Relaxed point defects in InPS4 (I-4)

Each is one defect in a periodic cell, named by the atoms that it adds and removes. Nearby atoms may have rearranged, and its site needn't be the most stable one. Unless it was free, the lattice is the bulk crystal's, which may come from another functional.

P in place of one In atom (In7P9S32, charge +1, atomic moments summing to 0.6 μB), loosely relaxed in r2SCAN:
48
Lattice="-11.5116 0 0 0 -11.5116 0 -5.7558 -5.7558 9.0418" pbc="T T T"
In -5.748 -5.76 0.032
In -11.518 -5.754 0.068
S -9.997 -10.438 0.886
S -1.425 -1.056 0.912
S -3.957 -10.117 1.125
S -7.531 -7.061 1.192
S -1.754 -7.113 1.211
S -9.767 -4.395 1.217
S -3.985 -4.444 1.217
S -7.498 -1.395 1.152
P -8.72 -11.633 2.142
P -2.75 -11.386 2.144
P -2.88 -5.788 2.287
P -8.643 -5.737 2.275
S -3.976 -12.798 2.943
S -7.5 -10.238 2.994
S -9.991 -12.66 3.335
S -4.218 -6.92 3.342
S -13.024 -10.371 3.379
S -9.976 -6.85 3.354
S -13.061 -4.712 3.411
S -7.309 -4.634 3.371
In -8.658 -8.601 4.532
In -14.352 -2.901 4.538
In -14.366 -8.59 4.58
In -8.653 -2.905 4.553
S -12.659 -13.047 5.744
S -10.337 -9.976 5.739
S -12.561 -7.297 5.722
S -6.817 -7.331 5.704
S -10.434 -4.209 5.712
S -4.695 -4.16 5.692
S -6.984 -13.068 5.84
S -4.51 -9.927 5.903
P -11.54 -14.394 6.807
P -5.73 -14.335 6.838
P -11.467 -8.644 6.808
P -5.796 -8.667 6.859
S -15.904 -13.18 7.835
S -7.134 -9.83 7.839
S -12.866 -15.54 7.864
S -10.207 -13.293 7.891
S -12.806 -9.771 7.851
S -10.144 -7.529 7.905
S -6.973 -15.432 8.108
S -16.05 -7.576 8.143
P -5.722 -5.754 8.805
In -11.493 -5.757 9.027

In in place of one S atom (In9P8S31, charge +1), loosely relaxed in r2SCAN:
48
Lattice="-11.5116 0 0 0 -11.5116 0 -5.7558 -5.7558 9.0418" pbc="T T T"
In -0.12 -11.373 0.012
S -7.49 -7.176 1.071
S -1.847 -7.129 1.138
S -3.937 -10.124 1.179
In -9.898 -9.397 1.16
S -4.062 -4.45 1.208
S -1.768 -1.305 1.191
S -7.401 -1.16 1.198
S -9.843 -4.581 1.257
P -8.691 -5.959 2.195
P -2.871 -11.489 2.268
P -2.944 -5.801 2.257
P -8.326 -11.252 2.372
S -9.929 -7.462 3.06
S -9.834 -12.398 3.24
S -4.213 -12.6 3.333
S -4.243 -6.94 3.339
S -13.105 -4.696 3.324
S -13.059 -10.389 3.393
S -7.518 -4.937 3.495
S -6.981 -10.454 3.7
In -8.686 -2.795 4.379
In -2.904 -2.89 4.46
In -14.356 -8.6 4.574
In -8.452 -8.799 4.807
S -6.793 -13.096 5.551
S -10.435 -4.14 5.556
S -12.719 -13.038 5.706
S -10.432 -10.001 5.727
S -12.583 -7.262 5.711
S -4.607 -4.265 5.701
S -6.809 -7.244 5.795
S -4.513 -9.906 5.899
P -5.847 -14.497 6.681
P -11.568 -14.389 6.702
P -11.497 -8.606 6.794
P -5.686 -8.564 6.899
S -7.268 -15.575 7.615
S -12.82 -15.634 7.748
S -10.23 -13.325 7.825
S -10.103 -7.531 7.833
S -16.052 -13.384 7.941
S -12.837 -9.688 7.902
S -7.093 -9.715 7.861
S -15.948 -7.44 8.042
In -11.503 -11.506 8.947
In -5.886 -11.528 9.014
In -11.37 -5.738 9.002

In in place of one S atom (In9P8S31, charge +3), loosely relaxed in r2SCAN:
48
Lattice="-11.5116 0 0 0 -11.5116 0 -5.7558 -5.7558 9.0418" pbc="T T T"
In -11.588 -5.771 0.182
In -8.824 -8.996 0.716
S -3.952 -10.154 1.118
S -7.471 -1.168 1.149
S -3.999 -4.381 1.236
S -1.934 -1.485 1.156
S -1.83 -7.112 1.25
S -9.725 -4.514 1.262
S -7.257 -7.034 1.379
P -2.903 -11.53 2.215
P -8.37 -11.237 2.26
P -2.942 -5.756 2.318
P -8.666 -5.835 2.371
S -9.928 -7.34 3.059
S -9.9 -12.256 3.19
S -13.013 -10.451 3.241
S -4.259 -12.567 3.353
S -4.248 -6.91 3.371
S -13.108 -4.659 3.413
S -7.067 -10.304 3.527
S -7.53 -4.763 3.664
In -14.305 -8.654 4.418
In -8.737 -14.144 4.475
In -2.961 -2.866 4.467
In -8.614 -8.758 4.776
S -10.534 -4.014 5.588
S -10.496 -10.044 5.728
S -4.497 -10.021 5.71
S -12.62 -7.285 5.66
S -12.866 -12.964 5.826
S -6.809 -13.048 5.758
S -6.796 -7.344 5.834
S -4.657 -4.274 5.773
P -5.799 -14.48 6.793
P -11.656 -14.282 6.759
P -5.579 -8.764 6.835
P -11.566 -8.626 6.76
S -12.905 -15.683 7.761
S -7.005 -9.841 7.832
S -10.147 -7.582 7.814
S -10.305 -13.33 7.939
S -12.903 -9.676 7.901
S -7.156 -15.417 8.003
S -15.945 -13.324 7.997
S -15.942 -7.525 7.986
In -6.53 -6.227 8.298
In -11.437 -11.361 8.939
In -11.368 -5.794 8.993

In in place of one S atom (In9P8S31, charge +5), loosely relaxed in r2SCAN:
48
Lattice="-11.5116 0 0 0 -11.5116 0 -5.7558 -5.7558 9.0418" pbc="T T T"
In -5.555 -0.203 0.237
In -11.765 -5.464 0.441
S -9.631 -4.427 1.134
S -1.914 -1.443 1.163
S -3.978 -10.157 1.263
S -1.759 -7.156 1.347
S -7.26 -7.044 1.271
S -3.9 -4.435 1.26
S -7.467 -1.491 1.319
P -2.839 -11.518 2.295
P -8.656 -5.767 2.308
P -2.938 -5.854 2.39
P -8.259 -11.799 2.655
S -7.536 -9.995 2.842
S -10.011 -6.94 3.243
S -12.97 -10.464 3.343
S -4.229 -12.568 3.413
S -4.268 -6.952 3.437
S -7.275 -4.754 3.407
S -13.093 -4.722 3.468
S -9.817 -12.509 3.6
In -3.01 -2.943 4.391
In -14.35 -8.722 4.519
In -8.656 -3.099 4.639
In -8.774 -8.566 4.724
S -6.93 -13.133 5.596
S -10.577 -4.301 5.59
S -4.649 -10.057 5.67
S -12.645 -7.338 5.732
S -10.434 -10.035 5.767
S -6.837 -7.343 5.769
S -4.555 -4.229 5.95
S -12.878 -13.161 6.055
P -5.859 -14.425 6.749
P -11.493 -14.517 6.836
P -5.669 -8.767 6.814
P -11.569 -8.669 6.811
S -12.813 -15.867 7.823
S -16.311 -12.912 7.779
S -12.874 -9.821 7.885
S -7.137 -9.748 7.858
S -10.165 -7.666 7.936
S -15.983 -7.526 7.917
S -7.202 -15.368 7.959
S -10.178 -13.484 7.962
In -14.128 -13.781 8.316
In -6.529 -6.184 8.268
In -11.264 -11.393 8.912

In in place of one S atom (In9P8S31, charge -1), loosely relaxed in r2SCAN:
48
Lattice="-11.5116 0 0 0 -11.5116 0 -5.7558 -5.7558 9.0418" pbc="T T T"
In -5.791 -5.788 0.032
In -11.434 -11.472 0.165
S -1.897 -1.413 1.105
S -3.97 -10.192 1.171
S -1.725 -7.116 1.214
S -9.759 -4.477 1.211
S -4 -4.491 1.198
S -7.322 -1.299 1.228
S -7.529 -7.103 1.284
In -10.234 -9.162 1.421
P -8.504 -11.338 2.125
P -2.885 -11.586 2.218
P -2.884 -5.812 2.287
P -8.608 -5.717 2.362
S -9.926 -12.566 3.06
S -13.035 -10.461 3.303
S -4.202 -6.971 3.322
S -7.276 -4.523 3.308
S -4.223 -12.596 3.387
S -13.083 -4.685 3.377
S -7.198 -10.491 3.546
S -9.844 -6.719 3.634
In -8.684 -14.224 4.422
In -14.373 -8.732 4.518
In -2.912 -2.88 4.499
In -8.501 -8.663 4.573
S -6.802 -13.025 5.561
S -10.416 -4.115 5.633
S -12.687 -13.041 5.723
S -10.37 -9.98 5.657
S -4.604 -10.041 5.694
S -12.635 -7.37 5.694
S -4.626 -4.242 5.67
S -6.789 -7.334 5.784
P -5.905 -14.49 6.67
P -11.545 -14.37 6.765
P -11.491 -8.687 6.761
P -5.669 -8.69 6.831
S -7.267 -15.622 7.546
S -12.824 -15.584 7.809
S -12.83 -9.795 7.847
S -7.072 -9.846 7.809
S -10.135 -7.575 7.809
S -16.055 -13.405 7.87
S -10.223 -13.296 7.906
S -15.912 -7.672 7.981
In -5.755 -11.544 9.028
In -11.42 -5.783 9.001

In in place of one S atom (In9P8S31, charge +2, atomic moments summing to 0.6 μB), loosely relaxed in r2SCAN:
48
Lattice="-11.5116 0 0 0 -11.5116 0 -5.7558 -5.7558 9.0418" pbc="T T T"
In -5.695 -0.053 0.015
In -11.548 -5.722 0.136
In -9.159 -9.115 0.702
S -3.967 -10.162 1.117
S -1.895 -1.437 1.129
S -1.773 -7.089 1.229
S -3.989 -4.407 1.191
S -7.356 -7.075 1.315
S -9.711 -4.47 1.268
S -7.422 -1.294 1.284
P -2.893 -11.515 2.208
P -2.913 -5.753 2.29
P -8.466 -11.414 2.36
P -8.637 -5.815 2.353
S -13.007 -10.438 3.245
S -9.949 -7.144 3.225
S -4.227 -12.574 3.348
S -9.934 -12.474 3.316
S -4.221 -6.911 3.339
S -13.097 -4.652 3.395
S -7.151 -10.339 3.539
S -7.407 -4.743 3.558
In -14.302 -8.649 4.426
In -8.729 -14.311 4.52
In -2.93 -2.863 4.48
In -8.614 -8.707 4.725
S -6.889 -13.023 5.68
S -10.454 -10.022 5.736
S -4.52 -9.98 5.709
S -12.624 -7.298 5.681
S -10.479 -4.176 5.677
S -12.744 -13.041 5.772
S -6.794 -7.293 5.825
S -4.668 -4.203 5.762
P -5.789 -14.345 6.746
P -11.601 -14.383 6.777
P -5.589 -8.707 6.832
P -11.554 -8.64 6.776
S -12.896 -15.666 7.803
S -15.958 -13.113 7.78
S -10.267 -13.35 7.921
S -7.008 -9.768 7.851
S -12.889 -9.723 7.884
S -10.178 -7.57 7.853
S -7.098 -15.321 8.009
S -15.932 -7.474 7.974
In -6.494 -6.132 8.279
In -11.472 -11.439 8.971

In in place of one S atom (In9P8S31, charge +4, atomic moments summing to 0.6 μB), relaxed in r2SCAN:
48
Lattice="-11.5116 0 0 0 -11.5116 0 -5.7558 -5.7558 9.0418" pbc="T T T"
In -5.637 -0.205 0.098
In -11.585 -5.588 0.299
In -8.523 -8.639 0.352
S -1.942 -1.517 1.097
S -7.614 -1.39 1.079
S -4.021 -10.222 1.176
S -3.91 -4.387 1.202
S -9.658 -4.302 1.205
S -1.744 -7.109 1.257
S -7.213 -6.808 1.456
P -2.89 -11.587 2.212
P -2.901 -5.788 2.312
P -8.66 -5.585 2.417
S -7.918 -9.851 2.556
P -8.064 -11.914 2.768
S -13.005 -10.509 3.229
S -10.042 -6.828 3.248
S -4.245 -12.648 3.338
S -4.233 -6.927 3.335
S -13.075 -4.686 3.415
S -9.769 -12.569 3.597
S -7.341 -4.593 3.594
In -2.842 -8.733 4.381
In -2.93 -2.911 4.461
In -8.823 -8.487 4.675
In -8.679 -14.442 4.896
S -4.643 -10.094 5.539
S -12.67 -7.341 5.623
S -10.459 -10.027 5.656
S -6.826 -7.371 5.722
S -12.774 -13.075 5.84
S -10.547 -4.274 5.788
S -6.802 -13.087 5.887
S -4.575 -4.269 5.869
P -5.648 -8.827 6.722
P -11.598 -8.672 6.712
P -11.625 -14.402 6.824
P -5.718 -14.483 6.889
S -12.922 -15.803 7.809
S -12.92 -9.8 7.779
S -7.061 -9.843 7.79
S -10.192 -7.663 7.824
S -15.949 -7.595 7.824
S -10.31 -13.44 8.033
S -15.946 -13.156 7.99
S -7.049 -15.425 8.12
In -6.494 -6.277 8.244
In -11.33 -11.322 8.882

In in place of one P atom (In9P7S32, charge -2), loosely relaxed in r2SCAN:
48
Lattice="-11.5116 0 0 0 -11.5116 0 -5.7558 -5.7558 9.0418" pbc="T T T"
In -11.503 -11.517 0.019
In -11.521 -5.727 0.032
S -4.058 -4.429 1.039
S -7.457 -1.318 1.021
S -9.716 -10.193 1.139
S -1.788 -7.062 1.147
S -3.96 -10.074 1.316
S -7.552 -7.183 1.332
S -9.814 -4.483 1.336
S -1.687 -1.256 1.325
P -8.547 -11.549 2.154
P -2.966 -5.72 2.163
P -2.846 -11.426 2.351
P -8.673 -5.841 2.365
S -9.895 -12.7 3.179
S -7.213 -10.438 3.21
S -4.313 -6.851 3.183
S -13.133 -4.571 3.202
S -4.193 -12.61 3.355
S -7.326 -4.677 3.397
S -13.08 -10.343 3.498
S -9.962 -6.941 3.48
In -14.374 -14.373 4.499
In -8.607 -8.795 4.547
In -2.917 -8.47 4.549
In -8.645 -2.879 4.499
S -10.154 -10.242 5.589
S -12.894 -7.015 5.608
S -12.614 -13.063 5.677
S -6.888 -13.063 5.707
S -4.653 -9.929 5.666
S -6.866 -7.334 5.661
S -10.398 -4.188 5.682
S -4.601 -4.187 5.723
P -11.511 -14.384 6.786
P -5.755 -14.384 6.781
In -11.52 -8.634 6.777
P -5.764 -8.634 6.77
S -7.076 -15.539 7.828
S -12.806 -15.499 7.885
S -15.96 -13.251 7.873
S -10.222 -13.283 7.911
S -7.082 -9.752 7.866
S -15.962 -7.537 7.895
S -13.13 -10.012 7.953
S -9.913 -7.275 7.977
In -11.35 -17.227 9.013
In -11.677 -11.538 9.027

In in place of one P atom (In9P7S32, charge -1, atomic moments summing to 0.6 μB), loosely relaxed in r2SCAN:
48
Lattice="-11.5116 0 0 0 -11.5116 0 -5.7558 -5.7558 9.0418" pbc="T T T"
In -11.494 -11.509 0.013
In -5.886 -5.826 0.03
In -0.014 -5.742 0.02
S -9.708 -10.185 1.141
S -4.059 -4.424 1.055
S -7.454 -1.323 1.054
S -1.79 -7.066 1.154
S -3.954 -10.071 1.295
S -7.54 -7.205 1.339
S -9.752 -4.481 1.261
S -1.691 -1.258 1.309
P -8.549 -11.531 2.168
P -2.963 -5.725 2.17
P -2.848 -11.426 2.336
P -8.655 -5.84 2.35
S -9.89 -12.652 3.245
S -7.207 -10.427 3.221
S -4.326 -6.852 3.178
S -13.133 -4.586 3.228
S -4.192 -12.599 3.347
S -7.321 -4.68 3.394
S -13.081 -10.325 3.476
S -9.965 -6.936 3.452
In -2.871 -14.363 4.504
In -8.588 -8.771 4.534
In -2.964 -8.495 4.516
In -8.628 -2.881 4.521
S -10.174 -10.234 5.596
S -12.943 -7.016 5.628
S -12.606 -13.054 5.671
S -6.874 -13.06 5.709
S -4.668 -9.942 5.67
S -6.874 -7.324 5.676
S -10.402 -4.194 5.676
S -4.597 -4.195 5.719
P -11.508 -14.383 6.777
P -5.747 -14.389 6.778
In -11.551 -8.61 6.78
P -5.772 -8.64 6.775
S -7.071 -15.54 7.826
S -12.812 -15.495 7.874
S -15.955 -13.26 7.877
S -10.209 -13.283 7.896
S -13.127 -10.056 7.937
S -7.09 -9.749 7.876
S -15.96 -7.548 7.896
S -9.929 -7.29 7.978
In -11.371 -17.203 9.027
